Relaxed surfaces of AuRhS2 (R-3m)

Miller indices refer to the conventional cell with roughly a = 3.5 Å, c = 20.8 Å. A slab's termination, or an adsorbate's site, needn't be the most stable one. Unless it was free, the lattice is the bulk crystal's, which may come from another functional.

A (01-12) slab (5 Au, 5 Rh and 10 S atoms), relaxed in r2SCAN+rVV10:
20
Lattice="3.5228 0 0 0 7.2584 0 0 0 27.3385" pbc="T T F"
S 0 3.294 7.288
Rh 1.761 1.93 7.916
Au 0 5.41 8.144
S 0 0.434 8.457
S 1.761 2.493 10.095
Au 1.761 4.744 10.572
Rh 0 1.101 10.726
S 1.761 6.911 11.374
S 0 1.645 13.035
Rh 1.761 0.21 13.669
Au 0 3.839 13.669
S 0 6.033 14.304
S 1.761 0.767 15.965
Rh 0 6.577 16.613
Au 1.761 2.934 16.766
S 1.761 5.185 17.244
S 0 7.244 18.882
Au 0 2.268 19.194
Rh 1.761 5.748 19.423
S 0 4.384 20.051
